Relaxed structures: P63/mmc NiSb(10-11) on P63mc InN(11-20)

3 cells of NiSb(10-11) on 2 of InN(11-20), with [01-1-1] along [1-101]; the film is strained by +0.1% and −2.5% in the plane and +1.3% along its normal. The learned potential PET-MAD placed the film on the substrate, for up to three pairs of terminations. DFT then relaxed up to 6 Å on each side of the interface, with the rest of the substrate held and the rest of the film rigid, and the same atoms of each slab alone.

The interface (52 In, 52 N, 30 Ni and 30 Sb atoms), relaxed in r2SCAN+rVV10:
164
Lattice="5.723 6.1322 0 -5.723 6.1322 0 0 0 50.4" pbc="T T F"
N 0.711 1.997 7.35
N 0.712 8.13 7.35
N -2.15 4.13 7.353
N 3.573 4.13 7.353
In -0.124 3.882 7.602
In -2.986 8.377 7.599
In 2.737 8.377 7.599
In -0.124 10.014 7.602
In 0.01 0.993 9.102
In -2.851 5.137 9.104
N 0.709 5.1 9.148
In 2.872 5.137 9.104
In 0.01 7.125 9.102
N -2.153 7.163 9.147
N 3.57 7.163 9.147
N 0.709 11.232 9.148
N 0.695 2.032 10.903
N -2.167 4.099 10.904
In 0.003 4.077 10.942
N 3.556 4.099 10.904
In -2.858 8.185 10.941
N 0.695 8.164 10.903
In 2.865 8.185 10.941
In 0.003 10.209 10.942
In 0.011 1.022 12.683
In -2.851 5.11 12.683
N 0.705 5.11 12.683
In 2.872 5.11 12.683
N -2.157 7.154 12.683
In 0.011 7.154 12.683
N 3.566 7.154 12.683
N 0.705 11.242 12.683
N 0.705 2.044 14.453
N -2.157 4.088 14.453
In 0.011 4.088 14.453
N 3.566 4.088 14.453
In -2.851 8.176 14.453
N 0.705 8.176 14.453
In 2.872 8.176 14.453
In 0.011 10.22 14.453
In 0.011 1.022 16.224
In -2.851 5.11 16.224
N 0.705 5.11 16.224
In 2.872 5.11 16.224
N -2.157 7.154 16.224
In 0.011 7.154 16.224
N 3.566 7.154 16.224
N 0.705 11.242 16.224
N 0.705 2.044 17.994
N -2.157 4.088 17.994
In 0.011 4.088 17.994
N 3.566 4.088 17.994
In -2.851 8.176 17.994
N 0.705 8.176 17.994
In 2.872 8.176 17.994
In 0.011 10.22 17.994
In 0.011 1.022 19.764
In -2.851 5.11 19.764
N 0.705 5.11 19.764
In 2.872 5.11 19.764
N -2.157 7.154 19.764
In 0.011 7.154 19.764
N 3.566 7.154 19.764
N 0.705 11.242 19.764
N 0.705 2.044 21.534
N -2.157 4.088 21.534
In 0.011 4.088 21.534
N 3.566 4.088 21.534
In -2.851 8.176 21.534
N 0.705 8.176 21.534
In 2.872 8.176 21.534
In 0.011 10.22 21.534
In 0.011 1.022 23.304
In -2.851 5.11 23.304
N 0.705 5.11 23.304
In 2.872 5.11 23.304
N -2.157 7.154 23.304
In 0.011 7.154 23.304
N 3.566 7.154 23.304
N 0.705 11.242 23.304
In -0.009 4.084 25.048
In 0.017 10.171 25.045
N 0.718 2.045 25.063
N -2.165 4.096 25.051
N 3.576 4.063 25.054
N 0.684 8.131 25.122
In -2.835 8.159 25.095
In 2.848 8.191 25.067
In -0.036 0.936 26.744
In -2.837 5.128 26.83
N 0.714 5.129 26.787
In 2.863 5.112 26.786
N 3.535 7.131 26.798
N 0.721 11.189 26.802
N -2.121 7.18 26.913
In 0.052 7.178 26.99
N -2.027 3.913 28.339
N 0.739 1.841 28.489
In 0.156 3.968 28.48
N 3.502 4.196 28.624
In 0.041 10.229 28.601
In -2.812 8.14 28.694
In 2.948 8.052 28.67
N 0.734 8.224 28.802
Ni 4.1 5.563 29.949
Ni 2.164 4.127 30.115
Ni -1.794 4.139 30.156
Sb 0.354 0.774 30.301
Ni 0.291 8.1 30.821
Sb -1.654 6.432 31.032
Sb 2.039 6.352 31.169
Ni 3.957 7.987 31.266
Ni -3.473 8.089 31.415
Sb 0.202 3.632 31.625
Sb -1.542 9.747 31.679
Sb 2.054 9.784 31.67
Ni 4.002 5.918 32.759
Ni -3.549 5.955 32.755
Ni 0.171 6.035 32.826
Sb -1.691 2.077 33.905
Sb -3.6 8.237 33.962
Sb 0.223 8.271 33.963
Ni 0.204 3.824 34.206
Ni 2.136 9.962 34.225
Ni -1.675 9.958 34.251
Sb 2.13 5.514 34.449
Sb 0.228 11.716 34.374
Sb -1.707 5.529 34.464
Ni 0.218 1.687 35.636
Ni -1.69 7.82 35.636
Ni 2.126 7.82 35.636
Sb -3.597 3.991 36.809
Sb 0.218 3.992 36.809
Sb -1.69 10.124 36.809
Ni -1.689 5.692 37.066
Ni 2.126 5.692 37.066
Ni 0.218 11.825 37.066
Sb -3.598 7.394 37.323
Sb 0.217 7.394 37.323
Sb 4.033 7.394 37.323
Ni -1.691 3.567 38.472
Ni 2.125 3.567 38.472
Ni 0.217 9.699 38.472
Sb -1.691 5.861 39.69
Sb 2.125 5.861 39.69
Sb 0.217 11.993 39.69
Ni -3.597 7.578 39.925
Ni 0.218 7.578 39.925
Ni 4.034 7.578 39.925
Sb 0.218 3.133 40.128
Sb -1.69 9.265 40.128
Sb 2.125 9.265 40.128
Ni -3.6 5.447 41.343
Ni 0.215 5.447 41.343
Ni 4.031 5.447 41.343
Ni 0.215 3.247 42.572
Sb -3.601 7.75 42.57
Sb 0.214 7.75 42.57
Sb 4.029 7.75 42.57
Ni -1.693 9.38 42.572
Ni 2.122 9.38 42.572
Sb -1.692 4.91 43.079
Sb 2.123 4.91 43.079
Sb 0.215 11.042 43.079

The strained slab of P63/mmc NiSb(10-11) alone (30 Ni and 30 Sb atoms), relaxed in r2SCAN+rVV10:
60
Lattice="5.723 6.1322 0 -5.723 6.1322 0 0 0 25.92" pbc="T T F"
Ni -1.697 4.169 6.532
Ni 2.118 4.17 6.532
Ni 0.21 10.302 6.532
Sb 0.21 0.365 7.24
Sb -1.697 6.497 7.24
Sb 2.118 6.497 7.24
Ni -1.697 1.955 7.788
Ni -3.605 8.087 7.788
Ni 0.211 8.087 7.788
Sb 0.21 3.634 7.885
Sb -1.697 9.766 7.885
Sb 2.118 9.766 7.885
Ni -3.605 5.955 9.06
Ni 0.21 5.955 9.06
Ni 4.026 5.955 9.06
Sb -1.697 2.103 10.286
Sb -3.605 8.235 10.286
Sb 0.211 8.235 10.286
Ni 0.211 3.827 10.501
Ni -1.697 9.959 10.501
Ni 2.119 9.959 10.501
Sb -1.697 5.538 10.711
Sb 2.118 5.538 10.711
Sb 0.211 11.67 10.711
Ni 0.211 1.688 11.927
Ni -1.697 7.82 11.927
Ni 2.119 7.82 11.927
Sb -3.604 3.992 13.1
Sb 0.211 3.992 13.1
Sb -1.697 10.124 13.1
Ni -1.696 5.693 13.357
Ni 2.119 5.693 13.357
Ni 0.211 11.825 13.357
Sb -3.605 7.395 13.614
Sb 0.21 7.395 13.614
Sb 4.026 7.395 13.614
Ni -1.698 3.567 14.763
Ni 2.118 3.567 14.763
Ni 0.21 9.7 14.763
Sb -1.698 5.862 15.981
Sb 2.118 5.862 15.981
Sb 0.21 11.994 15.981
Ni -3.604 7.579 16.216
Ni 0.211 7.579 16.216
Ni 4.027 7.579 16.216
Sb 0.211 3.133 16.419
Sb -1.697 9.265 16.419
Sb 2.118 9.265 16.419
Ni -3.607 5.447 17.635
Ni 0.209 5.447 17.635
Ni 4.024 5.447 17.635
Ni 0.208 3.248 18.863
Sb -3.608 7.75 18.861
Sb 0.207 7.751 18.861
Sb 4.022 7.751 18.861
Ni -1.7 9.38 18.863
Ni 2.116 9.38 18.863
Sb -1.699 4.91 19.37
Sb 2.116 4.91 19.37
Sb 0.208 11.043 19.37

The interface (52 In, 52 N, 30 Ni and 30 Sb atoms), relaxed in r2SCAN+rVV10:
164
Lattice="5.723 6.1322 0 -5.723 6.1322 0 0 0 50.4" pbc="T T F"
N 0.711 1.997 7.155
N -2.15 4.13 7.159
N 3.573 4.13 7.159
N 0.712 8.13 7.155
In -0.124 3.882 7.408
In -2.986 8.377 7.405
In 2.737 8.377 7.405
In -0.124 10.014 7.408
In 0.01 0.993 8.908
In -2.851 5.137 8.91
In 2.872 5.137 8.91
In 0.01 7.125 8.908
N 0.709 5.1 8.954
N -2.153 7.163 8.953
N 3.57 7.163 8.953
N 0.709 11.232 8.954
N 0.695 2.032 10.709
N -2.167 4.099 10.71
In 0.003 4.077 10.748
N 3.556 4.099 10.71
In -2.858 8.185 10.747
N 0.695 8.164 10.709
In 2.865 8.185 10.747
In 0.003 10.209 10.748
In 0.011 1.022 12.489
In -2.851 5.11 12.489
N 0.705 5.11 12.489
In 2.872 5.11 12.489
N -2.157 7.154 12.489
In 0.011 7.154 12.489
N 3.566 7.154 12.489
N 0.705 11.242 12.489
N 0.705 2.044 14.259
N -2.157 4.088 14.259
In 0.011 4.088 14.259
N 3.566 4.088 14.259
In -2.851 8.176 14.259
N 0.705 8.176 14.259
In 2.872 8.176 14.259
In 0.011 10.22 14.259
In 0.011 1.022 16.029
In -2.851 5.11 16.029
N 0.705 5.11 16.029
In 2.872 5.11 16.029
N -2.157 7.154 16.029
In 0.011 7.154 16.029
N 3.566 7.154 16.029
N 0.705 11.242 16.029
N 0.705 2.044 17.799
N -2.157 4.088 17.799
In 0.011 4.088 17.799
N 3.566 4.088 17.799
In -2.851 8.176 17.799
N 0.705 8.176 17.799
In 2.872 8.176 17.799
In 0.011 10.22 17.799
In 0.011 1.022 19.57
In -2.851 5.11 19.57
N 0.705 5.11 19.57
In 2.872 5.11 19.57
N -2.157 7.154 19.57
In 0.011 7.154 19.57
N 3.566 7.154 19.57
N 0.705 11.242 19.57
N 0.705 2.044 21.34
N -2.157 4.088 21.34
In 0.011 4.088 21.34
N 3.566 4.088 21.34
In -2.851 8.176 21.34
N 0.705 8.176 21.34
In 2.872 8.176 21.34
In 0.011 10.22 21.34
In 0.011 1.022 23.11
In -2.851 5.11 23.11
N 0.705 5.11 23.11
In 2.872 5.11 23.11
N -2.157 7.154 23.11
In 0.011 7.154 23.11
N 3.566 7.154 23.11
N 0.705 11.242 23.11
In -0.023 10.165 24.813
N 0.701 2.065 24.858
N -2.144 4.055 24.854
In 0.015 4.095 24.86
N 3.535 4.085 24.906
N 0.689 8.129 24.922
In -2.859 8.165 24.888
In 2.856 8.154 24.895
N 0.759 11.315 26.42
In -0.012 1.029 26.603
In -2.821 5.095 26.601
N -2.142 7.133 26.642
N 0.656 5.053 26.695
In 2.826 5.072 26.706
In 0.001 7.13 26.736
N 3.524 7.119 26.68
In 0.104 10.426 28.186
In -0.08 3.813 28.336
N 0.76 1.813 28.436
N -2.298 3.979 28.385
N 3.653 4.066 28.448
N 0.617 8.384 28.419
In 2.757 8.019 28.492
In -2.724 8.065 28.49
Ni 0.358 0.552 29.973
Sb -3.192 5.012 30.128
Sb 3.921 5.128 30.315
Sb 0.336 5.315 30.596
Sb 0.271 8.349 30.625
Ni -1.722 6.886 30.767
Ni 2.296 6.895 30.857
Sb -1.435 2.261 31.141
Sb 2.048 2.25 31.242
Ni 0.32 10.714 31.739
Ni -1.597 4.616 32.143
Ni 2.218 4.589 32.167
Sb 0.305 0.605 33.27
Sb -1.617 6.945 33.336
Sb 2.218 6.937 33.383
Ni 0.303 8.636 33.641
Ni -1.519 2.436 33.662
Ni 2.122 2.444 33.721
Sb -3.521 4.148 33.745
Sb -1.59 10.274 33.781
Sb 0.296 4.213 33.87
Ni -3.508 6.402 35.029
Ni 4.124 6.411 35.039
Ni 0.296 6.469 35.055
Sb -1.601 2.614 36.211
Sb 2.214 2.614 36.211
Sb 0.307 8.746 36.211
Ni -3.508 4.315 36.468
Ni 0.307 4.315 36.468
Ni -1.6 10.447 36.468
Sb -5.417 6.017 36.724
Sb -1.601 6.017 36.724
Sb 2.214 6.017 36.724
Ni 0.307 2.189 37.899
Ni -1.601 8.321 37.899
Ni 2.215 8.321 37.899
Sb -3.509 4.481 39.084
Sb 0.306 4.481 39.084
Sb 4.122 4.481 39.084
Ni -5.415 6.181 39.317
Ni -1.6 6.181 39.317
Ni 2.215 6.181 39.317
Sb -1.601 1.77 39.537
Sb -3.509 7.903 39.537
Sb 0.306 7.903 39.537
Ni -1.604 4.059 40.755
Ni 2.212 4.059 40.755
Ni 0.304 10.192 40.755
Sb -5.416 6.39 41.909
Sb -1.6 6.39 41.909
Sb 2.215 6.39 41.909
Ni -1.601 1.933 42.056
Ni -3.508 8.066 42.056
Ni 0.307 8.066 42.056
Sb 0.307 3.514 42.567
Sb -1.6 9.646 42.567
Sb 2.215 9.646 42.567
Ni -3.511 5.826 43.28
Ni 0.305 5.826 43.28
Ni 4.12 5.826 43.28

The strained slab of P63/mmc NiSb(10-11) alone (30 Ni and 30 Sb atoms), relaxed in r2SCAN+rVV10:
60
Lattice="5.723 6.1322 0 -5.723 6.1322 0 0 0 25.92" pbc="T T F"
Sb -3.532 5.099 6.573
Sb 0.283 5.099 6.573
Sb 4.099 5.099 6.573
Sb -1.624 2.249 7.031
Sb -3.532 8.381 7.031
Sb 0.283 8.381 7.031
Ni 0.284 0.616 7.071
Ni -1.625 6.748 7.071
Ni 2.191 6.749 7.071
Ni -1.624 4.52 8.263
Ni 2.191 4.52 8.263
Ni 0.284 10.652 8.263
Sb 0.284 0.693 9.504
Sb -1.624 6.826 9.504
Sb 2.192 6.826 9.504
Ni -1.624 2.384 9.698
Ni 2.192 2.384 9.698
Ni 0.284 8.517 9.698
Sb -3.531 4.114 9.901
Sb 0.284 4.114 9.901
Sb -1.624 10.246 9.901
Ni -3.531 6.387 11.167
Ni 0.284 6.387 11.167
Ni 4.099 6.387 11.167
Sb -1.623 2.569 12.305
Sb 2.192 2.569 12.305
Sb 0.285 8.702 12.305
Ni -3.53 4.27 12.562
Ni 0.285 4.27 12.562
Ni -1.623 10.403 12.562
Sb -5.439 5.972 12.819
Sb -1.623 5.972 12.819
Sb 2.192 5.972 12.819
Ni 0.285 2.144 13.993
Ni -1.623 8.276 13.993
Ni 2.193 8.276 13.993
Sb -3.531 4.436 15.178
Sb 0.284 4.436 15.178
Sb 4.1 4.436 15.178
Ni -5.438 6.136 15.411
Ni -1.622 6.136 15.411
Ni 2.193 6.136 15.411
Sb -3.531 7.858 15.631
Sb 0.284 7.858 15.631
Sb 4.1 7.858 15.631
Ni -1.626 4.015 16.849
Ni 2.19 4.015 16.849
Ni 0.282 10.147 16.849
Sb -5.438 6.345 18.003
Sb -1.622 6.345 18.003
Sb 2.193 6.345 18.003
Ni -1.623 1.889 18.15
Ni -3.53 8.021 18.15
Ni 0.285 8.021 18.15
Sb 0.285 3.469 18.661
Sb -1.622 9.601 18.661
Sb 2.193 9.601 18.661
Ni -3.533 5.781 19.374
Ni 0.283 5.781 19.374
Ni 4.098 5.781 19.374
